Relaxed crystal structures

Ba4PtSe3 (I4/mmm), relaxed in r2SCAN+rVV10:
{"group": "I4/mmm", "cell": {"a": 6.548, "c": 13.084}, "sites": [["Ba", "4c", 0, 0.5, 0], ["Ba", "4e", 0, 0, 0.2445], ["Pt", "2a", 0, 0, 0], ["Se", "2b", 0, 0, 0.5], ["Se", "4d", 0, 0.5, 0.25]]}

Ba4NiSe3 (I4/mmm), relaxed in r2SCAN+rVV10:
{"group": "I4/mmm", "cell": {"a": 6.542, "c": 13.054}, "sites": [["Ba", "4c", 0, 0.5, 0], ["Ba", "4e", 0, 0, 0.2448], ["Ni", "2a", 0, 0, 0], ["Se", "2b", 0, 0, 0.5], ["Se", "4d", 0, 0.5, 0.25]]}

Ba4AsSe3 (I4/mmm), relaxed in r2SCAN+rVV10:
{"group": "I4/mmm", "cell": {"a": 6.602, "c": 13.334}, "sites": [["Ba", "4c", 0, 0.5, 0], ["Ba", "4e", 0, 0, 0.2539], ["As", "2a", 0, 0, 0], ["Se", "2b", 0, 0, 0.5], ["Se", "4d", 0, 0.5, 0.25]]}

Ba4PdSe3 (P-6m2), relaxed in r2SCAN+rVV10:
{"group": "P-6m2", "cell": {"a": 4.634, "c": 30.403}, "sites": [["Ba", "1a", 0, 0, 0], ["Pd", "2h", "1/3", "2/3", 0.0519], ["Ba", "2i", "2/3", "1/3", 0.1188], ["Se", "2g", 0, 0, 0.182], ["Ba", "2h", "1/3", "2/3", 0.2452], ["Se", "2i", "2/3", "1/3", 0.3084], ["Ba", "2g", 0, 0, 0.3717], ["Se", "2h", "1/3", "2/3", 0.4348], ["Ba", "1f", "2/3", "1/3", 0.5]]}

Sr4PdSe3 (R-3m), relaxed in r2SCAN:
{"group": "R-3m", "cell": {"a": 4.413, "c": 43.636}, "sites": [["Pd", "3a", 0, 0, 0], ["Sr", "6c", 0, 0, 0.125], ["Se", "6c", 0, 0, 0.25], ["Sr", "6c", 0, 0, 0.375], ["Se", "3b", 0, 0, 0.5]]}

Sr4PdSe3 (R-3m), relaxed in r2SCAN+rVV10:
{"group": "R-3m", "cell": {"a": 4.387, "c": 43.409}, "sites": [["Pd", "3a", 0, 0, 0], ["Sr", "6c", 0, 0, 0.125], ["Se", "6c", 0, 0, 0.2501], ["Sr", "6c", 0, 0, 0.3749], ["Se", "3b", 0, 0, 0.5]]}

Sr4PdSe3 (R-3m), relaxed in r2SCANh:
{"group": "R-3m", "cell": {"a": 4.413, "c": 43.635}, "sites": [["Pd", "3a", 0, 0, 0], ["Sr", "6c", 0, 0, 0.125], ["Se", "6c", 0, 0, 0.25], ["Sr", "6c", 0, 0, 0.375], ["Se", "3b", 0, 0, 0.5]]}

Ca4PdSe3 (R-3m), relaxed in r2SCAN+rVV10:
{"group": "R-3m", "cell": {"a": 4.148, "c": 41.164}, "sites": [["Pd", "3a", 0, 0, 0], ["Ca", "6c", 0, 0, 0.125], ["Se", "6c", 0, 0, 0.2499], ["Ca", "6c", 0, 0, 0.3752], ["Se", "3b", 0, 0, 0.5]]}

Sr4PdSe3 (Cmcm), relaxed in r2SCAN+rVV10:
{"group": "Cmcm", "cell": {"a": 4.357, "b": 49.331, "c": 4.424}, "sites": [["Pd", "4c", 0, 0.017, 0.25], ["Sr", "4c", 0, 0.4688, 0.25], ["Sr", "4c", 0, 0.0905, 0.25], ["Se", "4c", 0, 0.4073, 0.25], ["Se", "4c", 0, 0.1546, 0.25], ["Sr", "4c", 0, 0.3447, 0.25], ["Sr", "4c", 0, 0.2182, 0.25], ["Se", "4c", 0, 0.2815, 0.25]]}

Sr4PdSe3 (P-6m2), relaxed in r2SCAN+rVV10:
{"group": "P-6m2", "cell": {"a": 4.382, "c": 28.963}, "sites": [["Sr", "1a", 0, 0, 0], ["Pd", "2h", "1/3", "2/3", 0.0548], ["Sr", "2i", "2/3", "1/3", 0.1219], ["Se", "2g", 0, 0, 0.1845], ["Sr", "2h", "1/3", "2/3", 0.2471], ["Se", "2i", "2/3", "1/3", 0.3096], ["Sr", "2g", 0, 0, 0.3722], ["Se", "2h", "1/3", "2/3", 0.4348], ["Sr", "1f", "2/3", "1/3", 0.5]]}
